Relaxed structures from a DFT study of the reaction Si-CH3 + HCl → Si-Cl + CH4 of one molecule with one Si-CH3 bond in organosilicate glass (SiCOH) with one methyl group to each Si (modelled as Si22C22O33H66)

They can include metastable forms, forms that only their symmetry keeps from distorting, and reference structures, such as a clean host or a free molecule. Many lattices were held, and may come from another functional. Learned potentials proposed many of the starting structures, and made any amorphous part.

A cell of the film after the reaction, with the volatile product taken out (21 C, 1 Cl, 63 H, 33 O and 22 Si atoms), relaxed in r2SCAN+rVV10:
140
Lattice="11.9226 0.101 -0.072 0.0994 11.7058 -0.0318 -0.0716 -0.0326 11.9666" pbc="T T T"
O 2.323 3.635 0.095
O 0.913 1.395 0.248
O 6.283 0.238 0.469
Si 4.694 0.591 0.524
O 4.515 2.191 0.547
Si 3.813 3.644 0.755
Si 10.172 10.59 0.847
O 7.083 4.586 1.097
H 3.297 8.743 1.087
O 10.672 0.361 1.169
H 4.96 8.159 1.226
O 8.571 10.632 1.163
H 3.622 7.011 1.279
H 0.178 5.665 1.418
H 8.232 7.452 1.437
Si 11.896 1.372 1.498
H 8.525 2.052 1.643
C 3.938 8.012 1.592
H 0.148 9.163 1.701
Si 7.402 11.626 1.689
O 11.257 2.837 1.776
H 10.576 8.332 1.764
C 11.009 9.328 1.896
O 4.184 11.662 1.857
O 9.412 4.607 2.302
Si 7.904 5.191 2.35
C 7.981 1.486 2.404
C 7.91 7.029 2.392
C 3.768 4.066 2.545
C 0.166 5.382 2.477
H 6.908 7.409 2.607
Si 10.899 4.114 2.702
H 3.41 5.085 2.717
H 7.173 2.125 2.779
H 1.181 5.087 2.754
O 6.494 10.864 2.826
H 1.464 11.389 2.814
C 0.938 0.677 3.021
H 4.78 4.009 2.962
H 11.82 6.369 2.989
H 10.939 9.585 2.959
H 3.127 3.381 3.11
H 8.672 1.296 3.234
H 1.771 1.354 3.236
H 8.578 7.405 3.177
Si 4.93 11.172 3.235
Si 3.865 8.268 3.42
O 7.161 4.587 3.684
H 1.411 8.388 3.692
O 4.199 9.838 3.762
H 0.304 0.633 3.913
O 5.034 7.363 4.13
H 5.13 1.716 4.219
C 2.239 7.901 4.218
O 10.944 3.625 4.26
H 2.04 6.826 4.254
C 4.727 0.76 4.565
H 3.688 0.925 4.87
H 11.804 7.566 5.217
Si 7.406 4.847 5.257
H 10.044 7.33 5.347
H 2.245 8.269 5.252
H 5.296 0.467 5.454
O 8.967 4.743 5.594
H 6.624 9.435 5.633
Si 10.337 3.868 5.747
O 6.894 6.305 5.679
Si 5.558 7.242 5.666
C 10.959 7.553 5.909
H 9.355 1.629 5.995
H 0.308 11.285 6.113
H 2.065 11.159 6.233
Cl 6.402 3.401 6.29
H 10.859 8.552 6.343
C 6.008 8.889 6.357
O 4.381 6.482 6.491
C 9.993 2.279 6.603
O 11.346 4.8 6.618
H 5.115 9.491 6.557
H 10.908 1.732 6.845
C 1.164 11.491 6.763
H 1.135 0.869 6.934
Si 11.168 6.299 7.242
H 6.587 8.785 7.28
H 9.463 2.48 7.54
H 3.935 1.137 7.608
H 2.43 4.358 7.767
H 4.073 3.696 7.871
Si 4.074 6.147 8.055
O 1.141 8.995 8.054
H 8.526 11.312 8.117
O 9.849 6.307 8.205
O 0.557 6.451 8.246
H 5.061 11.559 8.239
C 3.398 4.458 8.27
Si 1.013 10.583 8.358
C 4.406 0.763 8.522
O 3.036 7.262 8.615
H 5.131 1.514 8.854
O 5.47 6.345 8.865
Si 1.483 7.632 8.876
O 11.504 10.981 9.008
O 10.086 8.766 9.082
O 7.759 7.565 9.241
C 8.678 11.277 9.2
H 3.249 4.251 9.335
H 6.336 3.754 9.446
Si 9.358 7.332 9.368
H 5.34 9.459 9.394
O 2.219 10.977 9.374
H 8.667 0.602 9.593
Si 10.171 10.296 9.642
H 11.32 2.794 9.684
H 0.317 4.206 9.722
H 7.783 10.841 9.658
Si 3.15 0.448 9.832
Si 6.307 7.269 9.906
O 2.317 1.817 10.102
H 7.938 3.804 10.193
C 11.887 3.5 10.301
C 5.467 8.852 10.296
C 6.871 3.643 10.393
C 1.256 7.854 10.691
H 4.473 8.682 10.717
H 6.75 2.614 10.751
H 11.202 3.926 11.041
H 10.884 6.405 11.042
C 9.821 6.661 11.022
H 0.252 8.187 10.965
H 1.963 8.619 11.032
H 6.044 9.442 11.018
Si 1.355 2.535 11.202
H 1.48 6.927 11.232
O 3.968 11.654 11.176
H 9.253 5.756 11.259
O 6.538 6.383 11.255
O 10.325 10.186 11.256
Si 6.253 4.832 11.656
H 9.632 7.394 11.81
O 4.644 4.681 11.892

A cell of the film after the gas was taken out (22 C, 66 H, 33 O and 22 Si atoms), relaxed in r2SCAN+rVV10:
143
Lattice="11.9226 0.101 -0.072 0.0994 11.7058 -0.0318 -0.0716 -0.0326 11.9666" pbc="T T T"
O 2.189 3.662 0.088
O 0.753 1.437 0.225
O 6.132 0.239 0.374
Si 4.548 0.616 0.453
O 4.393 2.219 0.475
Si 3.68 3.659 0.742
Si 10.047 10.607 0.802
O 6.977 4.615 1.056
H 3.041 8.811 1.087
O 8.436 10.649 1.063
O 10.542 0.37 1.174
H 4.604 7.982 1.175
H 3.108 7.057 1.331
Si 11.755 1.398 1.488
H 8.381 2.065 1.536
H 0.204 5.594 1.537
H 8.025 7.486 1.463
C 3.59 8.006 1.591
H 11.917 9.253 1.605
Si 7.262 11.636 1.59
H 10.411 8.334 1.705
O 11.101 2.852 1.782
O 4.051 11.701 1.797
C 10.851 9.325 1.852
C 7.829 1.504 2.296
O 9.291 4.669 2.277
Si 7.763 5.203 2.344
C 7.718 7.042 2.413
C 3.648 4.027 2.544
C 0.064 5.35 2.597
H 6.705 7.39 2.634
H 7.018 2.148 2.653
Si 10.74 4.114 2.73
H 3.289 5.041 2.744
O 6.362 10.869 2.732
H 1.33 11.411 2.794
H 4.667 3.965 2.944
H 10.763 9.574 2.916
C 0.821 0.707 2.996
H 1.034 5.048 3.002
H 11.67 6.362 3.043
H 8.513 1.325 3.133
H 3.015 3.325 3.098
H 1.667 1.374 3.188
H 8.375 7.426 3.202
Si 4.809 11.191 3.161
Si 3.628 8.316 3.412
O 7.029 4.539 3.647
O 4.064 9.872 3.698
H 1.2 8.584 3.801
H 0.202 0.684 3.899
O 4.778 7.366 4.09
H 5.091 1.718 4.154
O 10.704 3.577 4.272
H 1.765 6.982 4.315
C 2.022 8.046 4.286
C 4.646 0.779 4.499
H 3.611 0.986 4.793
H 11.483 7.565 5.125
Si 7.182 4.816 5.245
H 2.086 8.397 5.324
H 5.19 0.458 5.394
H 9.734 7.378 5.41
O 8.753 4.733 5.625
O 6.727 6.343 5.55
Si 5.369 7.227 5.602
H 6.368 9.453 5.612
Si 10.124 3.876 5.762
H 5.144 3.611 5.921
C 10.7 7.579 5.887
H 0.161 11.373 6.042
H 9.184 1.626 6.091
H 6.578 2.576 6.071
C 6.201 3.595 6.207
H 1.917 11.245 6.182
H 10.669 8.584 6.32
C 5.77 8.875 6.327
O 4.24 6.405 6.447
O 11.164 4.828 6.579
H 4.863 9.448 6.551
C 9.817 2.307 6.673
C 1.01 11.57 6.705
H 0.978 0.947 6.89
H 10.739 1.777 6.923
Si 10.994 6.326 7.206
H 6.359 8.762 7.242
H 6.269 3.841 7.272
H 3.748 1.2 7.564
H 9.297 2.528 7.612
H 2.256 4.387 7.806
Si 3.913 6.181 8.024
O 0.976 9.058 7.971
H 3.88 3.714 8.053
O 0.427 6.502 8.139
H 8.279 11.269 8.137
O 9.727 6.312 8.238
H 4.831 11.574 8.162
C 3.202 4.521 8.343
Si 0.834 10.642 8.286
C 4.213 0.793 8.468
O 2.895 7.35 8.505
H 4.97 1.51 8.806
O 5.307 6.385 8.838
Si 1.335 7.691 8.778
O 11.31 11.026 8.906
O 9.929 8.791 9.064
O 7.607 7.581 9.205
C 8.495 11.286 9.211
O 2.018 11.033 9.33
H 3 4.412 9.414
Si 9.205 7.358 9.367
H 5.221 9.517 9.386
H 8.504 0.627 9.55
H 6.008 3.702 9.494
Si 10.016 10.327 9.604
H 11.154 2.897 9.689
H 0.174 4.294 9.747
H 7.629 10.874 9.741
Si 2.963 0.492 9.787
Si 6.154 7.302 9.877
H 7.688 3.9 10.02
O 2.144 1.867 10.072
C 11.737 3.582 10.315
C 5.324 8.888 10.276
C 6.672 3.673 10.363
C 1.115 7.883 10.597
H 4.32 8.72 10.674
H 6.667 2.656 10.77
H 0.115 8.218 10.883
C 9.626 6.722 11.045
H 1.83 8.634 10.952
H 5.893 9.456 11.021
H 11.065 4.006 11.068
H 10.7 6.538 11.135
H 1.334 6.943 11.116
O 3.791 11.685 11.12
Si 1.201 2.583 11.19
O 6.382 6.42 11.228
O 10.245 10.239 11.21
H 9.105 5.783 11.255
Si 6.106 4.872 11.645
H 9.336 7.441 11.816
O 4.502 4.73 11.915

A cell of the film with the gas or its products, at a minimum along the reaction's path (22 C, 1 Cl, 67 H, 33 O and 22 Si atoms), relaxed in r2SCAN+rVV10:
145
Lattice="11.0894 -0.0019 -0.0105 -0.0254 12.0279 0.3979 -0.02 0.3939 12.4046" pbc="T T T"
C 5.828 2.116 0.35
C 0.867 2.865 0.347
Si 4.742 3.6 0.314
H 0.861 1.773 0.425
H 10.922 3.209 0.386
O 5.575 4.909 0.83
O 6.078 7.478 0.782
Si 6.392 9.087 0.923
O 3.602 6.638 1.053
H 4.034 9.735 1.128
O 3.484 3.377 1.321
H 6.159 1.915 1.373
Si 5.146 6.343 1.475
Si 2.041 6.647 1.51
Si 1.915 3.567 1.69
C 4.935 9.919 1.726
O 7.747 9.257 1.831
H 5.08 11.002 1.792
H 9.411 2.519 1.931
O 1.589 5.146 1.945
H 9.766 4.256 2.031
H 9.941 6.912 1.959
H 8.09 3.683 2.122
H 8.312 6.265 2.171
H 10.592 12.037 2.156
H 0.936 11.014 2.251
C 9.123 3.46 2.414
C 9.096 6.858 2.649
H 2.071 8.819 2.652
H 4.748 9.551 2.741
H 0.878 0.465 2.832
C 0.271 11.651 2.846
H 7.439 11.982 2.839
C 1.751 7.804 2.906
O 1.647 2.798 3.092
Si 8.504 8.542 3.08
H 0.699 7.855 3.199
C 5.253 6.399 3.311
H 6.098 0.52 3.423
H 9.426 6.32 3.54
O 9.787 9.427 3.507
H 5.055 7.422 3.648
H 6.229 6.105 3.704
H 4.503 5.738 3.756
H 2.328 7.49 3.784
C 6.959 11.909 3.822
H 6.636 10.872 3.949
Cl 5.61 3.235 4.206
Si 9.254 3.28 4.241
Si 10.562 10.684 4.183
O 7.435 8.474 4.311
O 8.519 1.931 4.701
Si 1.266 2.943 4.669
H 6.664 3.833 4.684
Si 8.15 0.363 4.759
O 10.78 3.326 4.771
O 8.435 4.492 4.991
H 2.085 5.22 5.049
O 9.516 11.571 5.038
H 3.798 11.562 5.069
H 4.616 1.025 5.217
O 1.498 1.477 5.328
O 0.569 10.121 5.251
H 10.548 6.779 5.374
H 3.329 4.023 5.464
C 2.259 4.243 5.515
Si 7.279 8.166 5.898
C 4.004 12.192 5.943
H 4.861 7.926 6.1
H 5.332 9.639 6.08
O 7.495 6.58 6.201
Si 8.665 5.456 6.299
C 10.339 6.228 6.297
H 1.768 7.819 6.31
Si 2.471 0.68 6.364
H 0.022 5.467 6.432
C 5.6 8.648 6.458
H 1.988 4.311 6.574
O 8.451 9.007 6.638
H 4.633 11.624 6.636
O 7.459 12.103 6.609
Si 0.897 10.041 6.845
H 10.432 6.928 7.131
C 1.941 8.545 7.11
H 3.005 8.798 7.111
O 1.653 11.4 7.32
O 2.821 1.655 7.624
O 8.427 4.544 7.622
H 5.542 8.672 7.552
O 10.628 9.959 7.722
O 9.171 1.133 7.972
H 3.516 6.088 7.952
Si 9.123 9.484 8.024
H 1.694 8.061 8.058
H 6.053 1.717 8.249
H 4.904 5.024 8.21
Si 7.848 12.195 8.182
C 6.417 0.797 8.721
O 0.476 1.959 8.724
C 4.203 5.698 8.713
O 8.263 10.692 8.675
Si 2.068 2.071 9.008
H 4.772 6.543 9.111
O 9.104 8.252 9.065
H 5.568 12.103 9.114
Si 10.046 1.717 9.215
Si 8.756 4.557 9.221
O 2.408 3.618 9.356
O 9.835 5.745 9.495
H 3.276 8.653 9.589
O 9.412 3.144 9.66
H 6.66 1.024 9.765
H 6.484 4.057 9.999
Si 3.234 4.842 10.026
H 6.775 5.798 9.983
Si 9.892 7.26 10.081
O 0.366 7.717 10.11
C 7.232 4.828 10.204
C 2.635 0.937 10.348
H 3.727 0.974 10.427
H 2.326 11.937 10.497
C 10.013 0.548 10.643
C 3.002 8.633 10.647
O 2.175 5.874 10.706
H 10.415 11.608 10.754
H 2.664 9.637 10.924
H 8.993 0.365 10.997
Si 1.682 7.396 11.006
H 5.817 10.085 11.006
O 4.173 4.236 11.207
H 3.897 8.403 11.233
H 7.548 9.75 11.152
H 2.216 1.184 11.327
H 7.452 4.807 11.276
H 10.591 0.941 11.485
H 8.051 7.214 11.72
C 9.137 7.331 11.747
C 6.69 10.199 11.659
H 1.234 3.536 11.767
H 6.885 11.273 11.754
H 6.695 2.638 12.126
H 9.364 8.277 12.248
H 5.26 1.631 12.397
H 9.546 6.525 12.363
O 1.208 7.483 12.572

A cell of the film with the gas or its products, at a minimum along the reaction's path (22 C, 1 Cl, 67 H, 33 O and 22 Si atoms), relaxed in r2SCAN+rVV10:
145
Lattice="11.0894 -0.0019 -0.0105 -0.0254 12.0279 0.3979 -0.02 0.3939 12.4046" pbc="T T T"
C 5.853 2.061 0.147
Si 4.745 3.53 0.112
H 0.978 1.733 0.262
O 1.324 7.092 0.316
C 0.823 2.812 0.355
H 10.867 2.969 0.622
O 5.572 4.859 0.582
O 6.157 7.38 0.97
Si 6.353 9.005 1.129
H 6.228 1.881 1.16
O 3.512 3.317 1.154
O 3.685 6.582 1.265
Si 5.236 6.158 1.51
H 3.976 9.484 1.509
Si 1.966 3.479 1.63
Si 2.107 6.568 1.649
H 9.389 4.219 1.842
H 8.948 2.502 1.866
H 10.06 7.091 1.884
O 7.752 9.249 1.948
O 1.645 5.043 1.968
C 4.901 9.698 2.057
H 10.579 12.02 2.115
H 7.721 3.733 2.18
H 8.511 6.29 2.179
H 4.982 10.784 2.172
H 0.861 10.913 2.189
C 8.771 3.471 2.347
C 9.279 6.924 2.63
H 0.942 0.412 2.699
C 0.268 11.617 2.784
H 1.917 8.704 2.854
H 7.46 12.029 2.887
O 1.797 2.664 3.025
C 1.786 7.647 3.103
H 4.809 9.261 3.059
Si 8.554 8.525 3.163
C 5.504 5.768 3.29
H 6.124 0.579 3.474
H 6.552 5.58 3.54
H 9.722 6.38 3.467
H 0.778 7.527 3.506
H 4.93 4.875 3.565
O 9.746 9.489 3.66
H 5.165 6.591 3.929
H 2.497 7.413 3.903
C 6.989 11.971 3.875
H 6.661 10.937 4.017
Si 9.155 3.354 4.145
Si 10.581 10.766 4.209
O 10.747 3.347 4.415
O 7.477 8.292 4.371
Si 1.218 2.922 4.53
H 4.263 1.331 4.745
Si 8.18 0.451 4.806
O 8.435 2.05 4.763
H 2.121 5.185 4.825
O 8.508 4.619 4.963
H 3.726 11.673 4.985
O 9.592 11.751 5.032
C 3.955 0.445 5.309
O 1.324 1.507 5.322
O 0.619 10.224 5.255
H 3.247 3.963 5.425
C 2.189 4.24 5.374
H 10.385 7.359 5.547
H 0.118 5.792 5.604
H 6.853 3.756 5.728
Si 7.359 8.142 5.984
C 10.473 6.418 6.101
H 4.923 7.971 6.16
H 5.455 9.668 6.207
Si 2.437 0.802 6.287
Cl 5.746 3.371 6.28
Si 8.863 5.537 6.274
H 4.777 12.173 6.331
H 1.847 4.404 6.401
O 7.633 6.596 6.425
H 1.828 7.884 6.356
C 5.688 8.652 6.545
O 8.527 9.081 6.617
O 7.515 12.116 6.649
Si 0.967 10.131 6.843
H 10.865 6.652 7.096
C 1.985 8.625 7.145
H 3.05 8.871 7.174
O 1.782 11.461 7.297
O 2.77 1.803 7.532
O 8.873 4.53 7.545
H 5.624 8.636 7.639
O 10.69 10.092 7.711
H 3.307 6.25 7.971
Si 9.213 9.53 8.009
O 9.066 1.188 8.103
H 4.704 5.173 8.086
H 1.71 8.166 8.099
Si 7.825 12.17 8.243
H 5.967 1.583 8.437
C 4.029 5.807 8.667
O 8.317 10.68 8.713
C 6.325 0.601 8.764
O 0.45 1.841 8.755
Si 2.033 2.124 8.953
O 9.268 8.252 8.986
H 5.499 11.902 8.984
H 4.618 6.62 9.103
Si 8.93 4.595 9.175
Si 10.025 1.718 9.305
O 2.225 3.702 9.297
H 6.868 5.872 9.486
H 6.555 4.138 9.57
O 9.972 5.781 9.577
O 9.508 3.195 9.749
H 3.307 8.684 9.716
H 6.505 0.638 9.842
C 7.26 4.922 9.865
Si 3.139 4.864 9.97
Si 9.966 7.315 10.11
C 2.77 1.038 10.25
H 3.855 1.178 10.284
O 0.429 7.787 10.264
H 2.548 12.017 10.396
C 9.946 0.57 10.747
O 2.18 5.867 10.829
C 3.09 8.605 10.785
H 10.272 11.6 10.86
O 4.159 4.137 11.011
H 7.272 4.976 10.958
H 8.921 0.465 11.119
Si 1.738 7.404 11.144
H 2.809 9.602 11.143
H 2.369 1.234 11.249
H 4.007 8.307 11.304
H 7.305 9.799 11.272
H 5.576 10.185 11.312
H 10.565 0.927 11.574
H 7.983 7.297 11.564
C 9.06 7.43 11.696
H 0.958 3.67 11.78
H 6.694 2.592 11.889
C 6.506 10.221 11.888
H 6.745 11.277 12.059
H 5.293 1.557 12.231
H 9.224 8.389 12.197
H 9.409 6.64 12.367

A cell of the film with the gas or its products, at a minimum along the reaction's path (22 C, 1 Cl, 67 H, 33 O and 22 Si atoms), relaxed in r2SCAN+rVV10:
145
Lattice="11.0894 -0.0019 -0.0105 -0.0254 12.0279 0.3979 -0.02 0.3939 12.4046" pbc="T T T"
H 4.773 1.14 0.224
C 0.458 3.307 0.21
Si 4.455 3.561 0.293
O 1.309 7.254 0.262
H 10.507 3.564 0.411
C 5.399 2 0.485
C 8.764 0.837 0.761
O 5.339 4.841 0.782
H 8.595 11.804 0.942
O 6.07 7.365 0.97
Si 6.301 8.992 1.071
H 9.731 0.983 1.244
O 3.116 3.474 1.212
H 3.919 9.616 1.249
H 7.982 1.19 1.428
O 3.58 6.704 1.388
H 5.726 1.879 1.523
Si 1.565 3.749 1.61
Si 5.114 6.218 1.618
Si 1.986 6.784 1.669
C 4.815 9.781 1.859
O 7.625 9.263 1.994
H 4.961 10.861 1.964
H 0.282 11.227 1.968
O 1.406 5.313 2.05
H 9.981 7.115 2.18
Cl 8.671 3.776 2.449
H 8.398 6.402 2.448
H 0.581 0.665 2.535
H 1.931 8.981 2.748
O 1.22 2.859 2.927
C 9.159 7.044 2.894
H 4.623 9.373 2.858
C 1.659 7.962 3.04
C 0.565 11.601 2.958
H 7.237 11.602 3.016
H 1.599 11.296 3.153
Si 8.456 8.691 3.267
H 6.004 0.541 3.405
C 5.431 5.962 3.414
H 0.617 7.976 3.367
H 6.459 5.659 3.629
O 9.65 9.724 3.596
H 4.769 5.176 3.796
H 9.532 6.538 3.788
H 2.28 7.692 3.902
H 5.23 6.875 3.985
C 6.778 11.843 3.976
Si 10.533 10.916 4.246
Si 8.92 3.405 4.447
H 6.318 10.928 4.356
Si 0.975 2.974 4.532
O 7.425 8.599 4.534
Si 8.025 0.478 4.78
O 8.044 2.106 4.764
O 10.48 3.235 4.775
H 1.736 5.291 4.798
H 4.356 1.339 4.856
O 9.517 12.022 4.869
H 3.059 4.138 5.043
H 3.761 11.712 4.991
O 1.351 1.543 5.201
C 1.999 4.329 5.248
O 8.328 4.646 5.274
C 3.959 0.449 5.358
O 0.338 10.3 5.462
H 10.645 6.598 5.64
Si 7.367 8.361 6.139
Si 2.412 0.883 6.248
H 1.891 4.407 6.333
H 1.818 8.071 6.314
H 4.94 8.366 6.356
H 4.712 12.116 6.436
O 7.525 6.784 6.491
Si 8.599 5.572 6.589
C 10.342 6.183 6.607
H 5.594 10.006 6.561
O 7.523 12.077 6.671
C 5.755 8.95 6.794
O 8.631 9.162 6.785
H 11.022 5.362 6.854
Si 0.883 10.236 6.984
C 1.966 8.751 7.159
H 3.023 9.027 7.192
O 1.691 11.607 7.335
O 2.787 1.955 7.419
H 10.483 6.96 7.362
Si 7.91 0.266 7.84
O 9.171 1.293 7.938
O 8.273 4.681 7.91
H 5.708 8.825 7.882
O 10.727 10.137 8.021
H 3.841 6.454 8.112
H 1.722 8.202 8.072
Si 9.211 9.622 8.223
H 6.103 1.843 8.326
H 5.138 5.291 8.413
O 0.459 2.31 8.511
C 6.45 0.901 8.765
Si 2.053 2.421 8.8
O 8.315 10.829 8.83
C 4.412 5.95 8.9
Si 10.128 1.856 9.135
O 2.395 3.984 9.094
H 5.595 12.215 9.134
O 9.131 8.37 9.241
Si 8.723 4.611 9.479
H 4.969 6.715 9.451
O 9.784 5.825 9.726
H 3.332 8.798 9.678
H 6.697 1.086 9.817
O 9.434 3.18 9.777
Si 3.264 5.019 10
C 2.635 1.34 10.178
O 0.385 7.79 10.219
H 3.725 1.409 10.255
Si 9.904 7.358 10.259
H 10.908 11.727 10.276
C 10.372 0.505 10.367
H 6.532 3.99 10.364
H 2.348 12.324 10.374
C 7.283 4.749 10.605
H 6.792 5.724 10.552
C 3.015 8.806 10.725
O 2.27 6.041 10.785
H 2.654 9.811 10.965
H 2.215 1.624 11.148
O 4.038 4.144 11.131
Si 1.726 7.543 11.097
H 5.736 9.989 11.137
H 9.393 12.109 11.092
H 10.921 0.82 11.258
H 3.892 8.604 11.349
H 7.462 9.64 11.297
H 7.593 4.597 11.645
H 0.736 4.215 11.695
C 6.603 10.096 11.798
C 9.207 7.466 11.948
H 6.808 11.17 11.89
H 8.127 7.294 11.964
H 8.718 1.815 12.244
H 6.27 2.376 12.258
H 0.47 2.622 12.43
H 9.406 8.436 12.414
H 9.672 6.695 12.572

A cell of the film after the reaction, with the volatile product taken out (21 C, 1 Cl, 63 H, 33 O and 22 Si atoms), relaxed in r2SCAN+rVV10:
140
Lattice="11.0894 -0.0019 -0.0105 -0.0254 12.0279 0.3979 -0.02 0.3939 12.4046" pbc="T T T"
C 5.808 2.153 0.234
Si 4.692 3.613 0.16
H 0.873 1.921 0.302
O 1.317 7.201 0.388
C 0.717 2.993 0.458
O 5.498 4.963 0.596
H 10.779 3.127 0.798
O 6.156 7.457 1.039
O 3.445 3.418 1.186
Si 6.35 9.083 1.182
H 6.185 2.006 1.25
O 3.674 6.721 1.355
H 3.972 9.581 1.548
Si 5.216 6.243 1.563
Si 1.916 3.611 1.702
Si 2.096 6.699 1.733
H 10.598 0.19 1.838
H 10.056 7.193 1.976
O 7.743 9.334 2.009
O 1.647 5.176 2.08
C 4.896 9.792 2.098
H 4.985 10.878 2.204
H 0.773 11.011 2.234
Cl 8.596 3.49 2.349
H 8.538 6.35 2.299
H 7.472 0.209 2.562
C 9.284 7.022 2.73
H 0.979 0.469 2.797
H 1.974 8.844 2.922
C 0.244 11.733 2.867
O 1.775 2.778 3.096
H 4.797 9.363 3.102
C 1.769 7.798 3.169
Si 8.536 8.62 3.235
C 5.492 5.814 3.333
H 6.091 0.73 3.549
H 0.74 7.738 3.532
H 4.85 4.966 3.606
H 6.526 5.534 3.552
H 9.748 6.505 3.573
O 9.716 9.601 3.732
C 6.961 12.13 3.936
H 5.233 6.656 3.984
H 2.434 7.528 3.998
H 6.643 11.087 4.032
Si 9.106 3.434 4.336
Si 10.544 10.879 4.282
O 7.45 8.411 4.441
O 10.703 3.4 4.473
Si 1.187 3.006 4.595
Si 8.137 0.548 4.9
H 2.075 5.278 4.926
O 8.39 2.154 4.967
O 8.518 4.762 5.024
H 3.799 12.015 5.041
H 4.393 1.584 5.149
O 9.55 11.865 5.101
O 0.574 10.339 5.339
O 1.311 1.595 5.389
C 3.982 0.635 5.513
H 3.193 4.047 5.533
C 2.135 4.328 5.467
H 10.329 7.442 5.643
H 0.06 5.885 5.821
Si 7.312 8.259 6.051
H 4.869 8.154 6.188
C 10.391 6.534 6.252
H 5.448 9.833 6.263
Si 2.396 0.917 6.405
Si 8.776 5.65 6.371
H 1.745 7.98 6.442
H 1.78 4.477 6.492
O 7.537 6.703 6.487
H 4.719 12.204 6.548
C 5.646 8.808 6.596
O 8.495 9.159 6.71
O 7.457 12.161 6.723
Si 0.916 10.237 6.926
H 10.739 6.822 7.249
C 1.921 8.722 7.226
H 2.988 8.958 7.239
O 1.752 11.557 7.375
O 8.749 4.634 7.635
O 2.653 1.914 7.667
H 5.565 8.783 7.688
O 10.638 10.213 7.798
H 3.194 6.202 7.971
H 4.535 5.052 8.072
Si 9.172 9.622 8.102
O 8.952 1.271 8.208
H 1.654 8.268 8.185
Si 7.738 12.231 8.323
H 5.812 1.603 8.388
C 3.925 5.753 8.652
C 6.209 0.666 8.796
O 8.248 10.753 8.804
O 0.33 1.88 8.878
H 4.584 6.549 9.013
Si 1.905 2.187 9.092
O 9.248 8.357 9.092
H 5.412 11.926 9.077
Si 8.851 4.708 9.263
Si 9.899 1.804 9.419
O 2.07 3.762 9.46
O 9.929 5.871 9.639
H 6.83 6.04 9.626
H 6.472 4.313 9.711
O 9.405 3.296 9.828
H 3.3 8.746 9.767
H 6.377 0.807 9.868
Si 3.065 4.905 10.043
C 7.206 5.076 9.989
Si 9.953 7.398 10.196
O 0.424 7.854 10.328
C 2.654 1.087 10.37
H 3.733 1.263 10.431
H 2.473 12.069 10.48
C 3.093 8.684 10.839
C 9.783 0.69 10.884
O 2.19 5.962 10.92
O 4.12 4.175 11.044
H 10.078 11.702 11.026
H 7.242 5.123 11.082
Si 1.734 7.497 11.219
H 2.837 9.689 11.191
H 8.756 0.628 11.261
H 4.009 8.371 11.35
H 7.319 9.865 11.328
H 5.582 10.217 11.349
H 2.229 1.237 11.366
H 10.411 1.052 11.704
H 7.998 7.386 11.686
C 9.078 7.508 11.798
H 0.798 3.898 11.9
C 6.507 10.28 11.932
H 6.651 2.678 11.977
H 6.723 11.344 12.087
H 5.256 1.638 12.337
H 9.259 8.464 12.299
H 9.431 6.712 12.461
